Relaxed structures from a DFT study of Pt on Ni's site at the antiphase boundary on (112) in NiAl (Pm-3m)

They can include metastable forms and reference structures, such as a clean host or a free molecule. Learned potentials proposed many of the starting structures, and made any amorphous part.

A guest at one site (Al84Ni83Pt), relaxed in r2SCAN:
168
Lattice="8.1003 0 0 0 9.9208 0 -2.0251 -2.4997 24.6949" pbc="T T T"
Al 2.025 0.828 0.506
Al 6.076 0.829 0.505
Ni 2.025 3.308 0.508
Ni 6.075 3.31 0.509
Al 2.025 5.79 0.506
Al 6.075 5.79 0.505
Ni 2.025 8.27 0.51
Ni 6.075 8.27 0.509
Ni 0 1.649 1.671
Ni 4.051 1.647 1.671
Al 0 4.13 1.672
Al 4.05 4.129 1.671
Ni 0 6.61 1.672
Ni 4.051 6.608 1.673
Al 0 9.09 1.672
Al 4.05 9.089 1.673
Ni 2.026 -0.01 2.842
Ni 6.075 -0.009 2.841
Al 2.025 2.469 2.837
Al 6.076 2.47 2.837
Ni 2.027 4.95 2.841
Ni 6.074 4.951 2.841
Al 2.026 7.429 2.84
Al 6.075 7.429 2.84
Al 0 0.811 4.005
Al 4.051 0.809 4.007
Ni 0.001 3.288 4
Ni 4.051 3.286 3.997
Al 0 5.772 4.004
Al 4.05 5.771 4.009
Ni 0 8.247 4
Ni 4.051 8.247 4.004
Ni 2.025 1.635 5.172
Ni 6.076 1.636 5.172
Al 2.027 4.117 5.168
Al 6.074 4.117 5.168
Ni 2.026 6.596 5.181
Ni 6.075 6.596 5.18
Al 2.026 9.075 5.17
Al 6.075 9.076 5.17
Ni 0 -0.022 6.334
Ni 4.051 -0.021 6.341
Al 0.001 2.455 6.344
Al 4.05 2.456 6.341
Ni 0.001 4.945 6.329
Ni 4.051 4.942 6.345
Al 0 7.416 6.345
Al 4.051 7.414 6.351
Al 2.022 0.8 7.502
Al 6.079 0.8 7.501
Ni 2.027 3.289 7.485
Ni 6.074 3.289 7.484
Al 2.026 5.763 7.516
Al 6.074 5.763 7.516
Ni 2.023 8.244 7.491
Ni 6.078 8.244 7.491
Ni 0 1.599 8.7
Ni 4.05 1.596 8.692
Al 0 4.097 8.653
Al 4.051 4.084 8.687
Ni 0 6.577 8.708
Ni 4.05 6.569 8.72
Al 0 9.038 8.679
Al 4.051 9.032 8.683
Ni 2.032 -0.02 9.789
Ni 6.07 -0.02 9.789
Al 2.066 2.482 9.786
Al 6.035 2.481 9.786
Ni 2.025 4.949 9.812
Ni 6.076 4.948 9.812
Al 2.027 7.465 9.824
Al 6.074 7.464 9.824
Al 0 0.592 10.972
Al 4.051 0.658 10.976
Al 4.051 5.615 10.993
Al 0 5.691 10.981
Pt 0 3.135 11.115
Ni 4.05 3.123 11.083
Ni 0 8.094 11.105
Ni 4.05 8.093 11.089
Ni 2.03 -0.612 12.274
Ni 6.069 -0.611 12.274
Ni 2.103 4.375 12.32
Ni 5.997 4.376 12.319
Al 2.023 1.851 12.406
Al 6.077 1.852 12.407
Al 2.04 6.822 12.4
Al 6.061 6.823 12.4
Al 4.05 -0.005 13.549
Al -0.001 4.903 13.548
Al 0 -0.048 13.555
Ni 4.05 2.518 13.563
Al 4.05 4.972 13.589
Ni 0 7.414 13.572
Ni 4.05 7.485 13.581
Ni 0 2.448 13.689
Ni 2.025 0.874 14.662
Ni 6.075 0.875 14.662
Al 2.033 3.368 14.702
Al 6.067 3.368 14.702
Ni 2.018 5.841 14.662
Ni 6.082 5.841 14.662
Al 2.021 8.329 14.687
Al 6.079 8.329 14.687
Ni 0 -0.825 15.89
Ni 4.049 -0.79 15.871
Al 0 1.653 15.905
Al 4.05 1.685 15.86
Ni 0 4.14 15.89
Ni 4.05 4.162 15.898
Al 0 6.626 15.866
Al 4.05 6.648 15.864
Al 2.026 0.02 17.029
Al 6.074 0.02 17.028
Ni 2.029 2.497 17.042
Ni 6.07 2.497 17.041
Al 2.024 4.984 17.029
Al 6.076 4.984 17.029
Ni 2.022 7.455 17.026
Ni 6.077 7.455 17.027
Al 0 -1.646 18.207
Al 4.05 -1.635 18.198
Ni -0.001 0.833 18.215
Ni 4.05 0.844 18.195
Al -0.001 3.316 18.211
Al 4.05 3.324 18.21
Ni -0.001 5.791 18.198
Ni 4.05 5.808 18.195
Ni 2.024 -0.811 19.373
Ni 6.076 -0.81 19.373
Al 2.026 1.665 19.371
Al 6.073 1.665 19.371
Ni 2.023 4.151 19.375
Ni 6.076 4.151 19.375
Al 2.024 6.627 19.365
Al 6.075 6.628 19.365
Al 0 0.005 20.542
Al 4.05 0.009 20.534
Ni 0 2.484 20.538
Ni 4.05 2.489 20.536
Al 0 4.967 20.537
Al 4.05 4.971 20.535
Ni 0 7.445 20.537
Ni 4.05 7.45 20.528
Al 2.025 -1.653 21.702
Al 6.075 -1.652 21.702
Ni 2.025 0.829 21.706
Ni 6.074 0.829 21.705
Al 2.025 3.308 21.703
Al 6.075 3.309 21.703
Ni 2.024 5.789 21.702
Ni 6.076 5.79 21.702
Ni 0 -0.834 22.869
Ni 4.05 -0.833 22.865
Al 0 1.647 22.871
Al 4.05 1.648 22.87
Ni 0 4.126 22.866
Ni 4.05 4.128 22.865
Al 0 6.607 22.871
Al 4.05 6.608 22.868
Al 2.026 -0.012 24.036
Al 6.075 -0.012 24.035
Ni 2.025 2.468 24.035
Ni 6.075 2.469 24.035
Al 2.025 4.949 24.035
Al 6.075 4.949 24.034
Ni 2.026 7.428 24.036
Ni 6.075 7.429 24.034

A guest at one site (Al84Ni83Pt), relaxed in r2SCAN:
168
Lattice="8.1003 0 0 0 9.9208 0 -2.0251 -2.4997 24.6949" pbc="T T T"
Al 2.025 0.834 0.504
Al 6.075 0.834 0.503
Ni 2.025 3.316 0.509
Ni 6.075 3.314 0.506
Al 2.025 5.794 0.504
Al 6.075 5.794 0.504
Ni 2.025 8.274 0.508
Ni 6.075 8.275 0.507
Ni -0.001 1.656 1.672
Ni 4.051 1.655 1.671
Al -0.001 4.137 1.672
Al 4.051 4.136 1.672
Ni -0.001 6.617 1.672
Ni 4.051 6.617 1.673
Al 0 9.097 1.671
Al 4.05 9.097 1.671
Ni 2.025 0 2.842
Ni 6.076 0.003 2.837
Al 2.026 2.48 2.836
Al 6.075 2.481 2.839
Ni 2.025 4.959 2.842
Ni 6.075 4.962 2.841
Al 2.025 7.439 2.838
Al 6.076 7.441 2.839
Al -0.001 0.824 4.007
Al 4.052 0.824 4.007
Ni 0 3.299 4.004
Ni 4.051 3.3 4.005
Al -0.002 5.784 4.008
Al 4.052 5.783 4.008
Ni 0.001 8.261 4
Ni 4.05 8.26 4
Ni 2.026 1.656 5.165
Ni 6.076 1.659 5.178
Al 2.025 4.131 5.174
Al 6.076 4.137 5.173
Ni 2.025 6.603 5.169
Ni 6.076 6.618 5.18
Al 2.026 9.091 5.17
Al 6.076 9.097 5.168
Ni 0.004 0.002 6.342
Ni 4.047 0.002 6.342
Ni 0.006 4.962 6.344
Ni 4.045 4.962 6.345
Al 0.005 7.435 6.345
Al 4.046 7.435 6.345
Al 0.001 2.478 6.354
Al 4.05 2.478 6.354
Al 2.025 0.847 7.483
Al 6.076 0.836 7.503
Ni 2.026 3.315 7.505
Ni 6.076 3.321 7.495
Al 2.025 5.789 7.512
Al 6.076 5.788 7.508
Ni 2.025 8.271 7.492
Ni 6.075 8.263 7.481
Al -0.028 -0.871 8.666
Al 4.079 -0.871 8.666
Ni -0.001 1.646 8.725
Ni 4.052 1.646 8.725
Al 0 4.109 8.693
Al 4.05 4.109 8.693
Ni 0.001 6.594 8.715
Ni 4.05 6.593 8.715
Ni 6.076 -0.011 9.757
Al 6.076 2.53 9.825
Ni 2.025 5.016 9.823
Ni 6.076 4.973 9.79
Al 2.025 7.444 9.83
Al 6.076 7.482 9.822
Pt 2.025 0.054 9.908
Al 2.025 2.625 9.862
Al -0.124 0.701 11.025
Al 4.174 0.7 11.025
Al -0.021 5.639 10.984
Al 4.071 5.638 10.984
Ni -0.033 3.156 11.113
Ni 4.083 3.154 11.112
Ni -0.006 8.109 11.099
Ni 4.055 8.108 11.098
Ni 6.074 -0.589 12.268
Ni 2.026 4.264 12.272
Ni 6.074 4.386 12.268
Ni 2.026 -0.74 12.43
Al 2.026 1.765 12.386
Al 6.075 1.908 12.43
Al 2.025 6.734 12.399
Al 6.075 6.837 12.394
Al 0.004 4.896 13.538
Al 4.046 4.897 13.539
Al -0.007 -0.061 13.569
Al 4.057 -0.059 13.57
Ni 0.02 2.442 13.57
Ni 4.03 2.444 13.57
Ni 0.01 7.417 13.569
Ni 4.04 7.418 13.568
Ni 6.075 5.827 14.636
Ni 2.025 0.838 14.672
Ni 6.075 0.863 14.657
Al 2.025 3.327 14.682
Al 6.075 3.357 14.688
Ni 2.025 5.784 14.663
Al 2.025 8.278 14.717
Al 6.075 8.309 14.689
Ni -0.002 -0.835 15.892
Ni 4.052 -0.834 15.893
Al -0.002 1.65 15.864
Al 4.052 1.651 15.864
Ni 0.004 4.126 15.873
Ni 4.045 4.126 15.872
Al -0.002 6.608 15.858
Al 4.051 6.608 15.858
Al 2.025 -0.004 17.031
Al 6.075 0.006 17.025
Ni 2.024 2.466 17.023
Ni 6.075 2.484 17.023
Al 2.025 4.956 17.024
Al 6.075 4.967 17.014
Ni 2.024 7.429 17.037
Ni 6.075 7.437 17.026
Al -0.001 -1.659 18.205
Al 4.051 -1.659 18.205
Ni 0 0.823 18.197
Ni 4.05 0.823 18.197
Al 0 3.304 18.197
Al 4.049 3.304 18.197
Ni 0.001 5.784 18.193
Ni 4.048 5.783 18.193
Ni 2.025 -0.825 19.374
Ni 6.075 -0.822 19.37
Al 2.025 1.652 19.363
Al 6.075 1.655 19.361
Ni 2.025 4.136 19.368
Ni 6.075 4.139 19.364
Al 2.025 6.611 19.368
Al 6.075 6.613 19.362
Al -0.001 -0.002 20.534
Al 4.05 -0.002 20.533
Ni 0 2.477 20.528
Ni 4.049 2.476 20.528
Al 0 4.958 20.531
Al 4.05 4.957 20.531
Ni -0.001 7.437 20.532
Ni 4.05 7.437 20.533
Al 2.025 -1.66 21.702
Al 6.075 -1.659 21.7
Ni 2.025 0.821 21.699
Ni 6.075 0.822 21.699
Al 2.025 3.301 21.699
Al 6.075 3.302 21.697
Ni 2.025 5.782 21.702
Ni 6.075 5.781 21.699
Ni 0 -0.837 22.863
Ni 4.051 -0.836 22.863
Al 0 1.644 22.867
Al 4.05 1.644 22.866
Ni 0 4.123 22.862
Ni 4.051 4.123 22.863
Al -0.001 6.604 22.868
Al 4.051 6.604 22.868
Al 2.024 -0.011 24.033
Al 6.076 -0.011 24.033
Ni 2.025 2.469 24.033
Ni 6.075 2.47 24.033
Al 2.025 4.949 24.034
Al 6.076 4.949 24.033
Ni 2.025 7.429 24.033
Ni 6.075 7.429 24.034

A guest at one site (Al84Ni83Pt), relaxed in r2SCAN:
168
Lattice="8.1003 0 0 0 9.9208 0 -2.0251 -2.4997 24.6949" pbc="T T T"
Al 2.025 0.836 0.503
Al 6.076 0.837 0.503
Ni 2.027 3.318 0.506
Ni 6.073 3.318 0.506
Al 2.027 5.797 0.503
Al 6.074 5.798 0.503
Ni 2.025 8.278 0.509
Ni 6.075 8.279 0.508
Ni 0 1.663 1.672
Ni 4.051 1.663 1.668
Al 0 4.145 1.664
Al 4.05 4.144 1.671
Ni 0 6.62 1.665
Ni 4.05 6.624 1.676
Al 0 9.103 1.672
Al 4.05 9.104 1.672
Ni 2.022 0.009 2.842
Ni 6.078 0.009 2.842
Al 2.027 2.49 2.837
Al 6.074 2.49 2.837
Ni 2.026 4.97 2.843
Ni 6.075 4.97 2.843
Al 2.025 7.449 2.84
Al 6.076 7.449 2.84
Al 0 0.836 4.013
Al 4.05 0.838 4
Ni 0 3.321 3.981
Ni 4.051 3.316 4.005
Al 0 5.8 4.008
Al 4.05 5.799 4.012
Ni 0 8.271 4.003
Ni 4.05 8.273 4.006
Ni 2.032 1.671 5.173
Ni 6.069 1.671 5.173
Al 2.027 4.152 5.179
Al 6.075 4.152 5.179
Ni 2.021 6.632 5.179
Ni 6.08 6.633 5.179
Al 2.017 9.109 5.174
Al 6.084 9.108 5.174
Ni 4.05 0.004 6.314
Al 0 2.522 6.295
Ni 0.001 4.994 6.346
Ni 4.051 4.988 6.346
Ni 0 0.031 6.37
Al 4.051 2.502 6.357
Al 0 7.463 6.36
Al 4.051 7.454 6.355
Al 2.085 0.837 7.491
Al 6.015 0.837 7.491
Ni 2.026 3.336 7.516
Ni 6.075 3.336 7.516
Al 2.028 5.819 7.516
Al 6.073 5.82 7.517
Ni 2.032 8.294 7.508
Ni 6.07 8.295 7.509
Al 4.05 -0.822 8.701
Pt 0 1.669 8.732
Ni 4.05 1.682 8.745
Al 4.051 4.149 8.696
Al 0 4.198 8.696
Ni 0 6.623 8.744
Ni 4.05 6.634 8.73
Al 0.001 9.031 8.713
Ni 2.034 0.078 9.814
Ni 6.065 0.078 9.813
Ni 2.03 5.059 9.81
Ni 6.07 5.06 9.81
Al 2.034 7.551 9.849
Al 6.067 7.551 9.849
Al 2.078 2.632 9.892
Al 6.023 2.632 9.892
Al 4.05 0.68 10.996
Al 0 5.607 11.003
Al 4.05 5.645 10.993
Al 0 0.607 11.065
Ni 0.001 3.105 11.144
Ni 0 8.062 11.121
Ni 4.05 8.108 11.127
Ni 4.051 3.155 11.172
Ni 2.012 -0.663 12.274
Ni 6.088 -0.663 12.273
Ni 2.012 4.301 12.262
Ni 6.089 4.301 12.262
Al 2.024 1.802 12.406
Al 6.077 1.802 12.406
Al 2.019 6.766 12.387
Al 6.081 6.765 12.387
Al 4.05 -0.092 13.536
Al 0 4.873 13.547
Al 4.05 4.865 13.528
Al 0 -0.089 13.579
Ni 0 2.423 13.584
Ni 4.05 2.415 13.585
Ni 0 7.389 13.573
Ni 4.05 7.381 13.561
Ni 2.028 5.781 14.644
Ni 6.072 5.781 14.645
Ni 2.03 0.821 14.659
Ni 6.07 0.82 14.659
Al 2.026 3.315 14.682
Al 6.074 3.315 14.682
Al 2.027 8.272 14.68
Al 6.072 8.272 14.68
Ni -0.001 -0.863 15.884
Ni 4.05 -0.856 15.869
Al 0 1.623 15.865
Al 4.05 1.626 15.864
Ni 0 4.1 15.872
Ni 4.05 4.107 15.866
Al 0 6.583 15.856
Al 4.05 6.587 15.851
Al 2.026 -0.02 17.021
Al 6.074 -0.02 17.021
Ni 2.025 2.455 17.025
Ni 6.075 2.455 17.024
Al 2.025 4.942 17.015
Al 6.075 4.942 17.015
Ni 2.025 7.414 17.021
Ni 6.074 7.414 17.021
Al 0 -1.677 18.2
Al 4.049 -1.673 18.194
Ni -0.001 0.804 18.194
Ni 4.05 0.807 18.193
Al 0 3.286 18.196
Al 4.05 3.289 18.194
Ni 0 5.765 18.189
Ni 4.05 5.769 18.186
Ni 2.025 -0.836 19.368
Ni 6.074 -0.837 19.366
Al 2.025 1.64 19.36
Al 6.075 1.64 19.36
Ni 2.025 4.124 19.364
Ni 6.075 4.124 19.364
Al 2.025 6.6 19.358
Al 6.075 6.6 19.358
Al -0.001 -0.013 20.531
Al 4.05 -0.012 20.53
Ni 0 2.466 20.526
Ni 4.05 2.468 20.526
Al 0 4.948 20.528
Al 4.05 4.949 20.527
Ni 0 7.426 20.529
Ni 4.05 7.428 20.526
Al 2.025 -1.667 21.698
Al 6.075 -1.666 21.697
Ni 2.025 0.814 21.696
Ni 6.075 0.816 21.699
Al 2.025 3.295 21.696
Al 6.075 3.296 21.696
Ni 2.025 5.775 21.697
Ni 6.075 5.776 21.695
Ni 0 -0.841 22.861
Ni 4.051 -0.84 22.861
Al 0 1.641 22.864
Al 4.05 1.641 22.864
Ni 0.001 4.12 22.861
Ni 4.05 4.121 22.86
Al 0 6.601 22.866
Al 4.05 6.601 22.865
Al 2.025 -0.011 24.03
Al 6.075 -0.011 24.032
Ni 2.025 2.468 24.03
Ni 6.075 2.471 24.03
Al 2.025 4.949 24.033
Al 6.075 4.95 24.03
Ni 2.025 7.429 24.032
Ni 6.075 7.43 24.032

A guest at one site (Al84Ni83Pt), relaxed in r2SCAN:
168
Lattice="8.1003 0 0 0 9.9208 0 -2.0251 -2.4997 24.6949" pbc="T T T"
Al 2.025 0.772 0.509
Al 6.075 0.834 0.51
Pt 2.025 3.318 0.512
Ni 6.075 3.319 0.514
Al 6.075 5.802 0.509
Al 2.025 5.864 0.51
Ni 2.025 8.279 0.514
Ni 6.075 8.279 0.513
Ni -0.002 1.67 1.682
Ni 4.052 1.671 1.683
Al -0.057 4.174 1.72
Al 4.107 4.174 1.72
Ni -0.005 6.637 1.687
Ni 4.056 6.637 1.687
Al -0.004 9.111 1.684
Al 4.054 9.111 1.684
Ni 2.025 0.008 2.862
Ni 6.075 0.018 2.859
Al 2.025 2.471 2.925
Al 6.076 2.496 2.858
Ni 2.025 4.974 2.858
Ni 6.076 5.003 2.888
Al 2.026 7.454 2.858
Al 6.076 7.467 2.857
Al -0.001 0.844 4.029
Al 4.052 0.844 4.029
Ni -0.005 3.323 4.034
Ni 4.056 3.323 4.034
Al 0.007 5.811 4.035
Al 4.044 5.811 4.035
Ni 0.004 8.283 4.024
Ni 4.047 8.283 4.024
Ni 2.026 1.668 5.227
Ni 6.076 1.679 5.2
Al 2.026 4.158 5.198
Al 6.076 4.16 5.203
Ni 2.026 6.643 5.206
Ni 6.076 6.641 5.198
Al 2.026 9.116 5.197
Al 6.076 9.12 5.192
Ni 0 0.028 6.369
Ni 4.051 0.028 6.369
Al -0.001 2.501 6.378
Al 4.052 2.501 6.378
Ni 0.002 4.989 6.373
Ni 4.049 4.989 6.372
Al 0 7.463 6.373
Al 4.051 7.463 6.374
Al 2.025 0.852 7.543
Al 6.076 0.854 7.534
Ni 2.026 3.336 7.521
Ni 6.075 3.338 7.523
Al 2.026 5.815 7.536
Al 6.075 5.816 7.534
Ni 2.026 8.299 7.522
Ni 6.076 8.299 7.514
Al -0.001 -0.836 8.71
Al 4.052 -0.836 8.71
Ni -0.001 1.656 8.742
Ni 4.052 1.656 8.742
Al 0.001 4.124 8.711
Al 4.05 4.124 8.711
Ni 0 6.615 8.738
Ni 4.051 6.616 8.738
Ni 2.026 0.05 9.823
Ni 6.075 0.056 9.821
Al 2.025 2.565 9.848
Al 6.076 2.568 9.849
Ni 2.025 5.013 9.82
Ni 6.075 5.016 9.82
Al 2.026 7.525 9.847
Al 6.076 7.528 9.845
Al 0 0.671 10.995
Al 4.05 0.673 10.995
Al 0 5.633 10.993
Al 4.05 5.633 10.994
Ni 0.001 3.14 11.112
Ni 4.05 3.141 11.111
Ni 0 8.1 11.109
Ni 4.05 8.101 11.11
Ni 2.024 -0.658 12.271
Ni 6.076 -0.658 12.269
Ni 2.025 4.303 12.269
Ni 6.075 4.302 12.269
Al 2.024 1.811 12.387
Al 6.076 1.81 12.387
Al 2.025 6.771 12.387
Al 6.075 6.771 12.386
Al -0.001 -0.083 13.535
Al 4.05 -0.085 13.534
Al 0 4.878 13.533
Al 4.05 4.876 13.534
Ni 0 2.431 13.561
Ni 4.05 2.427 13.558
Ni 0 7.39 13.559
Ni 4.05 7.388 13.56
Ni 2.025 0.827 14.64
Ni 6.075 0.827 14.641
Ni 2.025 5.788 14.641
Ni 6.075 5.788 14.641
Al 2.025 3.32 14.669
Al 6.074 3.32 14.669
Al 2.025 8.28 14.671
Al 6.075 8.279 14.67
Al 0 1.63 15.845
Al 4.05 1.629 15.844
Al 0 6.591 15.844
Al 4.05 6.589 15.847
Ni -0.001 -0.853 15.861
Ni 4.05 -0.854 15.862
Ni 0 4.109 15.86
Ni 4.05 4.105 15.861
Al 2.024 -0.017 17.005
Al 6.075 -0.017 17.005
Ni 2.026 2.456 17.007
Ni 6.073 2.456 17.008
Al 2.026 4.943 17.006
Al 6.073 4.943 17.006
Ni 2.025 7.417 17.011
Ni 6.075 7.417 17.01
Al -0.001 -1.674 18.182
Al 4.05 -1.676 18.184
Ni -0.001 0.807 18.176
Ni 4.05 0.805 18.174
Al 0 3.289 18.175
Al 4.05 3.286 18.184
Ni -0.001 5.765 18.174
Ni 4.05 5.766 18.183
Al 2.027 1.638 19.343
Al 6.073 1.638 19.343
Al 2.025 6.596 19.347
Al 6.075 6.596 19.348
Ni 2.023 -0.841 19.351
Ni 6.077 -0.84 19.351
Ni 2.025 4.121 19.355
Ni 6.075 4.121 19.354
Al 0 -0.017 20.515
Al 4.05 -0.018 20.51
Ni 0 2.473 20.49
Ni 4.05 2.462 20.517
Al 0 4.946 20.516
Al 4.05 4.943 20.522
Ni 0 7.419 20.511
Ni 4.05 7.42 20.519
Al 2.018 -1.675 21.682
Al 6.082 -1.676 21.682
Ni 2.03 0.808 21.678
Ni 6.07 0.808 21.678
Al 2.027 3.291 21.689
Al 6.073 3.291 21.689
Ni 2.021 5.77 21.688
Ni 6.079 5.77 21.688
Ni 4.05 -0.869 22.825
Al 0 1.662 22.791
Ni 0 -0.84 22.858
Al 4.05 1.637 22.858
Ni 0 4.125 22.852
Ni 4.05 4.116 22.855
Al 0 6.6 22.859
Al 4.05 6.587 22.859
Al 2.082 -0.039 23.996
Al 6.018 -0.039 23.996
Ni 2.027 2.464 24.033
Ni 6.074 2.464 24.033
Al 2.029 4.945 24.031
Al 6.072 4.945 24.031
Ni 2.031 7.418 24.027
Ni 6.07 7.418 24.028

A guest at one site (Al84Ni83Pt), relaxed in r2SCAN:
168
Lattice="8.1003 0 0 0 9.9208 0 -2.0251 -2.4997 24.6949" pbc="T T T"
Al 2.021 0.845 0.514
Al 6.079 0.845 0.514
Ni 2.023 3.327 0.516
Ni 6.076 3.327 0.517
Al 1.969 5.829 0.55
Al 6.132 5.829 0.55
Ni 2.019 8.293 0.522
Ni 6.081 8.293 0.522
Ni 0 1.672 1.688
Ni 4.05 1.662 1.691
Al 0 4.151 1.689
Ni 4.051 6.627 1.687
Ni 0 6.656 1.716
Al 0 9.122 1.688
Al 4.05 9.109 1.689
Al 4.05 4.126 1.756
Ni 2.03 0.021 2.861
Ni 6.071 0.021 2.861
Al 2.024 2.498 2.858
Al 6.077 2.498 2.858
Ni 2.02 4.983 2.871
Ni 6.081 4.982 2.871
Al 2.032 7.464 2.864
Al 6.069 7.465 2.864
Al 0 0.848 4.027
Al 4.05 0.844 4.033
Ni 0 3.324 4.023
Al 0 5.809 4.039
Al 4.05 5.807 4.034
Ni 0 8.287 4.022
Ni 4.051 8.287 4.03
Ni 4.051 3.312 4.052
Ni 2.025 1.679 5.199
Ni 6.076 1.679 5.199
Al 2.023 4.158 5.199
Al 6.078 4.158 5.199
Ni 2.028 6.64 5.203
Ni 6.074 6.64 5.202
Al 2.025 9.12 5.195
Al 6.076 9.12 5.195
Ni 0 0.029 6.364
Ni 4.051 0.029 6.374
Al 0 2.501 6.372
Al 4.05 2.498 6.382
Ni 0 4.989 6.374
Ni 4.051 4.986 6.372
Al 0 7.463 6.372
Al 4.051 7.462 6.374
Al 2.023 0.855 7.533
Al 6.077 0.855 7.534
Ni 2.024 3.338 7.52
Ni 6.077 3.338 7.52
Al 2.025 5.815 7.535
Al 6.075 5.816 7.534
Ni 2.026 8.298 7.516
Ni 6.076 8.298 7.517
Al 0 -0.835 8.707
Al 4.051 -0.837 8.71
Ni 0 1.658 8.739
Ni 4.05 1.654 8.739
Al 0 4.125 8.711
Al 4.05 4.124 8.71
Ni 0 6.617 8.738
Ni 4.051 6.615 8.739
Ni 2.025 0.054 9.818
Ni 6.076 0.055 9.819
Al 2.025 2.567 9.845
Al 6.076 2.568 9.846
Ni 2.025 5.016 9.82
Ni 6.075 5.016 9.819
Al 2.025 7.527 9.844
Al 6.076 7.528 9.845
Al 0.001 0.673 10.992
Al 4.05 0.67 10.993
Al 0 5.634 10.993
Al 4.05 5.632 10.993
Ni 0.001 3.141 11.111
Ni 4.049 3.138 11.109
Ni 0.001 8.102 11.109
Ni 4.05 8.099 11.11
Ni 2.025 -0.658 12.267
Ni 6.075 -0.66 12.268
Ni 2.026 4.303 12.268
Ni 6.074 4.301 12.266
Al 2.025 1.81 12.384
Al 6.076 1.808 12.384
Al 2.026 6.771 12.383
Al 6.074 6.769 12.385
Al -0.001 -0.087 13.532
Al 4.05 -0.086 13.533
Al -0.001 4.874 13.53
Al 4.05 4.875 13.532
Ni 0 2.425 13.558
Ni 4.05 2.426 13.557
Ni -0.001 7.386 13.558
Ni 4.05 7.388 13.559
Ni 2.025 0.826 14.638
Ni 6.075 0.825 14.639
Ni 2.025 5.788 14.638
Ni 6.075 5.784 14.638
Al 2.025 3.318 14.667
Al 6.075 3.316 14.666
Al 2.024 8.279 14.667
Al 6.075 8.276 14.67
Al 0 1.626 15.843
Al 4.05 1.626 15.842
Al -0.002 6.587 15.843
Al 4.052 6.587 15.844
Ni 0 -0.856 15.86
Ni 4.05 -0.856 15.861
Ni -0.002 4.104 15.857
Ni 4.051 4.104 15.857
Al 2.024 -0.02 17.003
Al 6.075 -0.022 17.005
Ni 2.025 2.455 17.005
Ni 6.075 2.453 17.003
Al 2.025 4.943 16.995
Al 6.075 4.94 17.005
Ni 2.024 7.413 17.003
Ni 6.075 7.413 17.013
Al -0.001 -1.679 18.182
Al 4.05 -1.679 18.182
Ni 0.002 0.801 18.175
Ni 4.048 0.801 18.174
Al -0.002 3.283 18.178
Al 4.052 3.283 18.178
Ni 0 5.762 18.177
Ni 4.05 5.763 18.178
Ni 2.025 -0.846 19.347
Al 2.025 1.634 19.343
Al 6.075 1.633 19.338
Ni 2.025 4.129 19.325
Al 2.025 6.598 19.344
Ni 6.075 -0.845 19.355
Ni 6.075 4.118 19.353
Al 6.075 6.594 19.35
Al 0.006 -0.023 20.513
Al 4.043 -0.023 20.513
Ni -0.006 2.459 20.506
Ni 4.055 2.459 20.506
Al -0.002 4.943 20.519
Al 4.051 4.944 20.519
Ni 0.004 7.42 20.516
Ni 4.046 7.42 20.516
Al 2.025 3.316 21.62
Al 2.025 -1.668 21.688
Al 6.075 -1.681 21.689
Ni 2.025 0.814 21.69
Ni 6.075 0.786 21.66
Al 6.075 3.291 21.688
Ni 2.025 5.78 21.686
Ni 6.075 5.77 21.689
Al -0.057 1.613 22.827
Al 4.107 1.613 22.827
Ni -0.005 -0.852 22.855
Ni 4.056 -0.852 22.855
Ni -0.001 4.114 22.86
Ni 4.052 4.115 22.86
Al -0.004 6.597 22.863
Al 4.054 6.596 22.863
Al 2.025 -0.075 24.035
Al 6.075 -0.013 24.036
Pt 2.025 2.471 24.036
Ni 6.075 2.471 24.036
Al 2.025 5.017 24.037
Al 6.075 4.955 24.035
Ni 2.025 7.431 24.036
Ni 6.075 7.431 24.036
